Relaxed structures: Fm-3m Ac(111) on R-3m NaLuS2(0001)

2 cells of Ac(111) on 2 of NaLuS2(0001), with [10-1] along [11-20]; the film is strained by −3.4% and −3.4% in the plane and +1.6% along its normal. The learned potential PET-MAD placed the film on the substrate, for up to three pairs of terminations. DFT then relaxed up to 6 Å on each side of the interface, with the rest of the substrate held and the rest of the film rigid, and the same atoms of each slab alone.

The interface (Ac8Lu6Na6S12), relaxed in r2SCAN+rVV10:
32
Lattice="-1.9324 3.347 0 -5.7972 -3.347 0 0 0 44.8" pbc="T T F"
Na -3.891 -0.014 6.869
S -1.93 -1.113 8.238
S -5.805 -1.118 8.28
Lu -1.919 1.123 9.737
Lu -3.889 -2.242 9.765
S -3.853 0.009 11.233
S -0.014 -0.007 11.239
Na -5.797 -1.116 13.015
Na -1.932 -1.116 13.015
S -3.865 -2.231 14.806
S -1.932 1.116 14.806
Lu -3.865 0 16.284
Lu 0 0 16.284
S -5.797 -1.116 17.762
S -1.932 -1.116 17.762
Na -3.865 -2.231 19.553
Na -1.932 1.116 19.553
S -1.945 3.314 21.334
S -3.844 -0.017 21.365
Lu -5.808 -1.15 22.795
Lu -3.852 2.206 22.828
S -5.84 1.058 24.261
S -1.881 1.101 24.356
Na -3.882 -0.032 25.766
Ac -7.594 -0.17 26.889
Ac -3.642 -0.336 29.013
Ac -6.52 -1.908 31.218
Ac -4.483 1.451 32.089
Ac -4.506 -0.838 35.14
Ac -2.574 2.509 35.14
Ac -6.435 0.297 38.273
Ac -2.57 0.297 38.273

The strained slab of Fm-3m Ac(111) alone (Ac8), relaxed in r2SCAN+rVV10:
8
Lattice="-1.9324 3.347 0 -5.7972 -3.347 0 0 0 23.04" pbc="T T F"
Ac -6.689 0.042 6.617
Ac -2.823 0.042 6.617
Ac -4.669 1.224 9.791
Ac -0.805 1.225 9.792
Ac -4.56 -1.135 13.14
Ac -2.627 2.212 13.14
Ac -6.488 0 16.273
Ac -2.623 0 16.273
